Relaxed point defects in Ag2ZnSiO4 (Pc)

Each is one defect in a periodic cell, named by the atoms that it adds and removes. Nearby atoms may have rearranged, and its site needn't be the most stable one. Unless it was free, the lattice is the bulk crystal's, which may come from another functional.

Si in place of one O atom (Ag16O31Si9Zn8, charge -2), loosely relaxed in r2SCAN:
64
Lattice="-5.3801 5.4544 6.9377 5.3801 5.4544 -6.9377 -5.5541 5.4544 -6.9876" pbc="T T T"
Ag -2.854 9.827 -10.362
O -0.542 10.038 -10.122
Ag -2.585 7.217 -9.035
O 0.03 7.668 -8.964
Si 0.001 9.282 -8.764
Ag -2.715 12.35 -8.771
Ag 2.531 7.244 -8.7
O -4.104 9.519 -8.49
O -3.896 14.396 -8.356
O -0.937 9.704 -7.495
Zn -2.851 9.648 -7.015
Si -3.185 6.459 -6.906
Ag -0.543 6.464 -6.91
Ag -5.541 6.559 -6.866
Ag -5.368 11.882 -6.797
O -3.071 11.589 -6.594
O 2.025 6.311 -6.537
Ag -5.257 14.869 -5.376
Ag -5.566 9.199 -5.274
Ag -0.125 9.488 -5.318
Si 2.499 7.147 -5.206
O -3.229 9.022 -5.175
Si -2.665 12.391 -5.229
O -6.832 6.995 -5.02
Si -2.737 7.458 -4.975
O -6.594 12.595 -4.92
O -1.151 7.481 -4.609
O -3.533 11.884 -3.951
O 1.767 6.566 -3.872
O -3.589 6.73 -3.777
Ag -2.849 4.414 -3.656
Zn -5.515 6.449 -3.701
Zn -5.43 11.887 -3.527
Zn -0.085 6.524 -3.345
Ag -8.218 9.815 -3.346
Ag -2.404 9.969 -3.201
O -0.575 4.668 -3.05
O -5.898 10.051 -3.017
O -0.139 10.023 -2.945
O -5.808 7.553 -2.129
O -0.579 2.254 -2.012
O -0.49 7.563 -1.764
Si -5.4 9.095 -1.776
Si -0.137 3.802 -1.724
Ag -2.776 7.07 -1.721
Si 0.053 9.094 -1.605
O -3.848 4.311 -1.546
O -3.809 9.312 -1.53
O -0.909 4.305 -0.378
O -6.136 9.392 -0.361
O -0.836 9.759 -0.396
Ag -5.376 6.5 -0.054
Zn -8.065 9.67 -0.054
Zn -2.756 9.935 -0.015
Zn -2.792 4.435 0.056
O -3.005 6.336 0.424
O -3.233 3.284 1.548
O -8.401 8.509 1.483
O -3.096 8.772 1.513
Si -2.638 7.22 1.735
Ag -5.477 9.306 1.794
O -6.444 6.767 1.991
O -3.476 6.596 2.986
Zn -5.326 6.484 3.573

Si in place of one O atom (Ag16O31Si9Zn8, charge +3, atomic moments summing to 0.8 μB), loosely relaxed in r2SCAN:
64
Lattice="-5.3801 5.4544 6.9377 5.3801 5.4544 -6.9377 -5.5541 5.4544 -6.9876" pbc="T T T"
Ag -2.721 9.786 -10.368
O -0.332 9.93 -9.983
O -0.487 7.535 -8.853
Ag 2.628 6.908 -8.711
Ag -2.508 12.643 -8.651
Ag -2.836 7.304 -8.553
Si 0.052 9.069 -8.624
O 1.657 9.083 -8.354
O -4.013 9.428 -8.399
O -4.015 14.536 -8.298
O -0.653 9.782 -7.323
Zn -2.531 10.003 -7.135
Ag -5.508 6.546 -7.04
Ag -5.566 12.201 -6.884
Ag 0.086 6.402 -6.838
O -3.297 11.703 -6.57
O -3.294 6.271 -6.461
O 2.486 6.33 -6.334
Ag -4.937 9.466 -6.148
O -2.958 8.773 -5.537
Ag -5.584 14.745 -5.282
Si -2.755 7.163 -5.192
Si -2.815 12.522 -5.22
Ag -0.207 9.299 -5.136
O -1.15 6.957 -4.99
Si 2.738 7.075 -4.947
O -6.792 12.133 -4.946
Si -6.414 8.775 -4.566
O -6.553 7.076 -4.483
O -3.61 11.897 -3.911
O -3.586 6.751 -3.839
O 1.854 6.691 -3.68
Zn -5.47 12.179 -3.612
Ag -2.702 4.455 -3.408
Zn -0.09 6.506 -3.436
Ag -2.703 9.743 -3.361
O -0.315 4.575 -3.281
O -6.165 9.379 -3.058
Zn -5.3 6.367 -2.997
O -0.334 10.07 -3.008
Ag -8.471 10.325 -2.968
O -0.483 2.241 -1.97
O -0.607 7.64 -1.951
Si -0.046 3.811 -1.874
Si -0.061 9.156 -1.669
Ag -2.816 7.08 -1.623
Si -5.564 8.968 -1.515
O -4.009 9.436 -1.464
O -0.928 4.542 -0.684
O -6.461 9.8 -0.462
Ag -5.515 6.747 -0.426
O -0.853 9.803 -0.382
Zn -2.75 4.477 0.004
Zn -2.768 9.861 0
Zn -8.338 9.839 0.117
O -3.387 6.223 0.545
O -3.013 8.707 1.533
O -8.627 8.645 1.617
Ag -5.445 9.141 1.567
O -2.468 3.334 1.804
O -6.573 6.882 1.834
Si -2.804 7.106 1.809
O -3.622 6.772 3.181
Zn -5.546 6.53 3.433

Si in place of one O atom (Ag16O31Si9Zn8, charge -1, atomic moments summing to 0.7 μB), loosely relaxed in r2SCAN:
64
Lattice="-5.3801 5.4544 6.9377 5.3801 5.4544 -6.9377 -5.5541 5.4544 -6.9876" pbc="T T T"
Ag -2.85 9.832 -10.395
O -0.535 10.052 -10.066
Ag -2.641 7.243 -9.071
O -0.108 7.645 -8.939
Ag 2.572 7.244 -8.7
Si -0.013 9.259 -8.722
Ag -2.78 12.308 -8.745
O -4.048 9.525 -8.477
O -3.902 14.393 -8.446
O -0.912 9.708 -7.431
Si -3.225 6.423 -6.97
Zn -2.822 9.685 -6.978
Ag -0.492 6.52 -6.889
Ag -5.395 11.91 -6.864
O 2.134 6.341 -6.554
O -3.11 11.601 -6.547
Ag -5.536 9.225 -5.275
Ag -0.089 9.41 -5.279
Ag -5.335 14.792 -5.314
Si 2.569 7.161 -5.201
O -3.206 8.995 -5.163
Si -2.685 12.429 -5.207
O -6.754 7.003 -5.002
Si -2.783 7.416 -4.982
O -6.58 12.59 -4.936
O -1.169 7.297 -4.731
O 1.801 6.565 -3.895
O -3.526 11.937 -3.903
O -3.634 6.712 -3.782
Ag -2.841 4.392 -3.607
Zn -5.561 6.483 -3.56
Zn -5.431 11.893 -3.53
Zn -0.06 6.486 -3.377
Ag -8.199 9.867 -3.379
Ag -2.477 9.96 -3.187
O -0.537 4.628 -3.06
O -0.193 10.035 -2.985
O -5.886 10.053 -3.039
O -0.486 2.226 -1.968
O -5.863 7.603 -2.004
O -0.52 7.574 -1.844
Si -0.08 3.798 -1.722
Ag -2.806 7.111 -1.739
Si 0.045 9.092 -1.664
Si -5.44 9.161 -1.735
O -3.834 4.199 -1.524
O -3.847 9.339 -1.479
O -0.864 4.295 -0.381
O -6.207 9.602 -0.362
O -0.787 9.756 -0.41
Zn -8.167 9.64 -0.079
Zn -2.747 4.432 0.047
Ag -5.338 6.49 -0.003
Zn -2.718 9.95 -0.028
Ag -0.062 1.076 0.06
O -2.968 6.34 0.384
O -8.44 8.544 1.493
O -3.065 8.776 1.487
O -3.168 3.294 1.554
Si -2.622 7.218 1.706
Ag -5.439 9.204 1.772
O -6.462 6.82 1.993
O -3.485 6.603 2.943
Zn -5.329 6.492 3.542

Si in place of one Ag atom (Ag15O32Si9Zn8, charge +3), loosely relaxed in r2SCAN:
64
Lattice="-5.3801 5.4544 6.9377 5.3801 5.4544 -6.9377 -5.5541 5.4544 -6.9876" pbc="T T T"
O -0.476 10.026 -9.991
O -0.409 7.58 -8.881
Ag -2.81 7.104 -8.814
Ag 2.711 7.102 -8.556
Si -0.055 9.173 -8.65
Si -2.77 13.063 -8.649
O -3.987 9.319 -8.532
O -3.767 14.415 -8.445
O -0.9 9.764 -7.382
O -2.958 12.15 -7.256
Zn -2.812 9.786 -7.109
Ag 0.467 6.68 -6.972
O -3.354 6.489 -6.552
O 2.148 5.983 -5.666
Si -2.774 12.648 -5.59
O -3.07 8.892 -5.41
Ag -0.063 9.208 -5.273
Ag -5.424 9.332 -5.287
Ag -5.576 14.656 -5.251
Si -2.759 7.293 -5.238
O -1.151 7.008 -5.087
O -6.667 12.499 -4.935
O -6.504 7.099 -4.831
Si 2.808 7.151 -4.734
O -3.783 11.779 -4.673
O -3.484 6.726 -3.867
Zn -5.313 6.314 -3.591
Ag -8.038 10.142 -3.555
Zn -5.383 12.011 -3.561
Ag -2.824 4.115 -3.458
Ag 2.695 4.218 -3.534
Zn -0.466 6.413 -3.428
Ag -2.772 10.108 -3.309
O -0.485 4.549 -3.097
O 2.375 6.904 -3.092
O -5.809 10.148 -3.071
O -0.254 9.984 -3.043
O -0.466 2.112 -2.064
O -0.388 7.53 -1.905
Si -0.045 3.685 -1.771
O -6.525 7.967 -1.804
Ag -2.931 6.947 -1.705
Si 0.05 9.083 -1.73
Si -5.577 9.393 -1.652
O -3.82 3.838 -1.428
O -3.966 9.198 -1.419
O -0.839 4.159 -0.423
O -0.701 9.73 -0.429
O -6.253 10.116 -0.368
Ag -0.188 1.159 0.046
Ag -5.238 6.431 -0.039
Zn -2.677 9.894 -0.01
Zn -2.705 4.226 0.145
Ag -0.097 6.367 0.104
Zn -8.117 10.171 0.093
O -3.007 6.16 0.411
O -3.129 8.651 1.392
O -8.544 8.778 1.363
Si -2.705 7.117 1.72
Ag -5.4 9.195 1.655
O -3.111 3.169 1.755
O -6.608 6.923 1.758
O -3.595 6.624 3.005
Zn -5.512 6.421 3.315

Si in place of one Zn atom (Ag16O32Si9Zn7, charge +2), loosely relaxed in r2SCAN:
64
Lattice="-5.3801 5.4544 6.9377 5.3801 5.4544 -6.9377 -5.5541 5.4544 -6.9876" pbc="T T T"
O -0.438 10.428 -9.877
O -0.487 7.841 -8.967
Ag -2.788 7.101 -8.732
Ag 2.604 7.094 -8.638
Si -0.042 9.369 -8.62
Ag -3.088 12.371 -8.634
O -3.968 14.714 -8.46
O -3.906 9.345 -8.389
O -0.861 9.838 -7.291
Ag -5.501 11.996 -6.987
Ag -0.08 6.571 -6.889
Zn -2.784 9.864 -6.883
O -3.272 6.237 -6.604
O -3.139 11.759 -6.473
O 2.338 6.289 -6.435
Ag -5.465 14.531 -5.503
O -3.259 8.671 -5.42
Si -2.935 7.089 -5.255
Ag -5.543 9.495 -5.308
Ag 0.028 9.158 -5.242
Si -2.75 12.661 -5.154
Si 2.745 7.098 -5.074
O -6.6 12.493 -4.962
O -1.373 6.837 -4.886
O -6.568 6.789 -4.737
O -3.986 6.55 -4.034
O 1.878 6.593 -3.796
O -3.543 12.099 -3.836
Si -5.537 6.488 -3.498
Zn -0.06 6.465 -3.503
Ag -2.655 9.863 -3.474
Zn -5.457 12.029 -3.459
Ag 2.624 4.233 -3.411
Ag -2.594 4.313 -3.372
Ag -8.172 9.946 -3.377
O -0.327 4.586 -3.06
O -5.803 10.111 -3.126
O -0.343 10.07 -3.145
O -5.766 7.574 -2.298
O -0.473 7.646 -2.015
O -0.411 2.196 -1.92
Si -5.418 9.164 -1.856
Si -0.014 9.206 -1.786
Si 0.042 3.751 -1.694
Ag -2.697 7.08 -1.745
O -3.82 4.029 -1.462
O -3.831 9.231 -1.529
O -6.283 9.581 -0.543
O -0.854 9.802 -0.512
O -0.783 4.34 -0.409
Zn -8.174 9.823 -0.085
Zn -2.745 9.873 -0.052
Ag 0.008 1.027 -0.012
Zn -2.676 4.4 0.068
Ag -5.343 6.544 0.173
O -3.069 6.287 0.438
O -3.037 8.743 1.499
O -8.575 8.773 1.531
O -2.866 3.232 1.615
Ag -5.418 9.313 1.619
Si -2.654 7.168 1.76
O -6.522 7.14 2.028
O -3.479 6.647 3.071
Zn -5.389 6.528 3.481

One Ag vacancy (Ag39O80Si20Zn20, charge -1), relaxed in r2SCAN:
159
Lattice="0.174 0 13.9253 -10.8472 5.4544 6.9128 -5.3801 -10.9088 6.9377" pbc="T T T"
O -3.492 1.069 2.988
Ag -2.628 -1.042 3.532
O -5.795 2.211 5.009
Ag -2.672 -3.812 5.17
Si -5.369 -1.704 5.234
O -3.76 -7.028 5.492
O -3.764 -1.616 5.495
O -6.186 -6.576 6.522
O -6.178 -1.127 6.534
O -0.716 -1.149 6.557
Zn -8.081 -1.034 6.933
Zn -2.629 -0.987 6.94
Ag -5.29 -9.834 7.011
Ag -5.292 -4.364 7.016
Ag -5.24 1.129 7
O -2.979 -4.611 7.372
O -8.449 0.845 7.356
O -3.03 0.815 7.463
O -8.481 -2.179 8.46
O -3.002 -2.181 8.475
O -8.488 3.269 8.468
Ag -5.335 -1.608 8.641
Ag -10.836 3.848 8.635
Si -8.063 -9.223 8.675
Ag -5.377 -7.092 8.656
Si -8.064 -3.747 8.695
Si -2.593 -3.745 8.713
Si -8.062 1.704 8.701
O -6.45 -9.335 8.935
O -11.926 1.584 8.938
O -6.457 -3.865 8.962
O -6.459 1.586 8.974
O -8.881 -4.315 9.991
O -3.414 -4.316 10.01
O -8.882 1.128 9.997
O -3.416 1.168 10.092
Zn -10.785 -4.42 10.407
Zn -5.322 -4.426 10.435
Zn -10.789 1.038 10.412
Zn -5.375 -9.855 10.463
Ag -7.99 -6.588 10.489
Ag -7.987 -1.088 10.478
Ag -2.533 -1.077 10.481
Zn -5.325 1.046 10.453
O -11.177 -6.29 10.81
O -5.664 -6.304 10.838
O -11.139 -0.848 10.82
O -5.682 -0.844 10.847
O -11.139 4.601 10.826
O -11.173 -3.272 11.938
O -11.168 2.172 11.943
O -5.613 -8.718 11.979
O -5.713 -3.273 11.957
O -5.724 2.189 11.985
Ag -8.055 -3.869 12.125
Ag -13.516 -3.83 12.087
Ag -2.589 -3.83 12.132
Ag -8.06 1.624 12.123
Si -5.257 -7.154 12.186
Si -10.751 -7.131 12.162
Si -10.75 -1.708 12.165
Si -5.289 -1.709 12.188
Si -10.754 3.743 12.167
O -3.648 -6.967 12.442
O -9.166 -6.929 12.408
O -9.144 -1.587 12.429
O -3.681 -1.591 12.443
O -9.145 3.861 12.432
O -11.58 -6.562 13.462
O -6.077 -6.58 13.487
O -11.564 -1.131 13.463
O -6.095 -1.135 13.492
O -0.634 -1.148 13.514
Zn -7.993 -6.563 13.876
Zn -13.477 -6.498 13.876
Zn -8.002 -1.05 13.902
Zn -13.473 -1.038 13.879
Zn -2.543 -1.038 13.918
Ag -5.3 -9.786 13.966
Ag -10.653 -4.379 13.962
Ag -5.211 -4.377 13.976
Ag -10.659 1.084 13.957
Ag -5.199 1.087 14.007
O -13.825 -4.61 14.279
O -8.348 -4.646 14.323
O -2.888 -4.611 14.333
O -8.347 0.832 14.326
O -2.866 0.854 14.281
O -8.398 -7.642 15.448
O -13.867 -2.187 15.398
O -8.402 -2.202 15.42
O -2.937 -2.189 15.437
O -8.391 3.259 15.432
Ag -10.73 -7.083 15.57
Ag -5.287 -7.095 15.606
Si -13.455 -3.756 15.633
Ag -10.737 -1.64 15.581
Ag -5.271 -1.605 15.631
Ag -10.741 3.839 15.577
Si -7.996 -9.216 15.693
Si -7.976 -3.769 15.654
Si -2.51 -3.748 15.676
Si -7.961 1.696 15.672
O -11.846 -3.875 15.905
O -6.369 -3.871 15.93
O -11.834 1.576 15.898
O -6.383 -9.334 15.956
O -6.361 1.572 15.955
O -14.284 -4.332 16.916
O -8.795 -4.329 16.958
O -3.327 -4.325 16.972
O -8.79 1.124 16.964
Zn -5.233 -9.88 17.407
Ag -13.383 -6.521 17.419
Ag -7.9 -6.546 17.447
Zn -10.703 -4.424 17.373
Zn -5.231 -4.415 17.402
Ag -13.361 -1.08 17.398
Ag -7.876 -1.088 17.43
Zn -10.696 1.031 17.37
Zn -5.154 1.069 17.438
O -11.069 -6.304 17.783
O -5.581 -6.3 17.807
O -11.043 -0.853 17.779
O -5.584 -0.83 17.826
O -11.055 4.596 17.784
O -5.599 -8.722 18.93
O -11.085 -3.274 18.901
O -5.631 -3.27 18.924
O -11.087 2.171 18.899
Ag -13.463 -3.81 19.044
Ag -7.952 -9.264 19.086
Si -10.682 -7.152 19.135
Ag -7.962 -3.834 19.073
Si -10.656 -1.71 19.125
Ag -7.93 1.63 19.077
Si -10.668 3.737 19.128
Si -5.193 -7.154 19.154
O -9.077 -7.013 19.396
O -9.049 -1.586 19.386
O -9.064 3.863 19.394
O -11.493 -6.573 20.434
O -11.463 -1.131 20.426
Zn -13.401 -6.487 20.847
Zn -13.372 -1.038 20.844
Zn -7.923 -6.499 20.869
Ag -10.592 -4.373 20.92
Ag -10.582 1.087 20.92
O -13.765 -4.607 21.251
O -8.274 -4.609 21.275
O -8.311 -7.65 22.382
O -13.776 -2.181 22.369
Ag -10.642 -7.097 22.554
Si -13.365 -3.752 22.591
Ag -10.646 -1.632 22.55
O -11.757 -3.871 22.86
O -14.176 -4.319 23.896
Ag -13.29 -6.539 24.381
Ag -13.279 -1.081 24.378
